Relaxed structures from a DFT study of cleavage through a sheet of Os on Cu sites in the (111) plane of Cu (Fm-3m); 4.52 Os per nm² or 1 per 4 primitive cells of the plane, neutral cell, cut between atomic planes 2.06 Å apart

They can include metastable forms, forms that only their symmetry keeps from distorting, and reference structures, such as a clean host or a free molecule. Many lattices were held, and may come from another functional. Learned potentials proposed many of the starting structures, and made any amorphous part.

A slab (27 Cu and 1 Os atoms), relaxed in r2SCAN with the first 4 atoms held:
28
Lattice="5.0534 0 0 2.5267 4.3764 0 0 0 24.9" pbc="T T F"
Cu 1.263 0.729 12.439
Cu 3.789 0.729 12.439
Cu 2.526 2.917 12.439
Cu 5.053 2.917 12.439
Cu 1.263 0.729 6.294
Cu 3.789 0.731 6.292
Cu 2.528 2.916 6.292
Cu 5.051 2.916 6.292
Cu 2.526 1.458 8.337
Cu 5.053 1.458 8.337
Cu 3.789 3.646 8.337
Cu 6.316 3.646 8.335
Cu 3.789 2.188 10.384
Cu 6.316 2.188 10.386
Cu 5.054 4.375 10.386
Cu 7.579 4.375 10.386
Cu 2.532 1.461 14.5
Cu 5.047 1.461 14.5
Cu 3.789 3.64 14.5
Cu 6.316 3.646 14.502
Cu 3.789 2.188 16.593
Cu 6.316 2.195 16.551
Cu 5.059 4.372 16.551
Cu 7.573 4.372 16.551
Os 1.263 0.729 18.591
Cu 3.789 0.709 18.687
Cu 2.509 2.927 18.687
Cu 5.07 2.927 18.687

A periodic cell of the crystal with a sheet of the guest (Cu27Os), relaxed in r2SCAN with its height free:
{"group": "R-3m", "cell": {"a": 5.053, "c": 43.577}, "sites": [["Cu", "6c", 0, 0, 0.1429], ["Cu", "6c", 0, 0, 0.2854], ["Cu", "6c", 0, 0, 0.4291], ["Cu", "9e", 0, 0.5, 0], ["Cu", "18h", 0.0003, 0.5001, 0.857], ["Cu", "18h", 0.0007, 0.5003, 0.4289], ["Cu", "18h", 0.0015, 0.5007, 0.285], ["Os", "3a", 0, 0, 0]]}
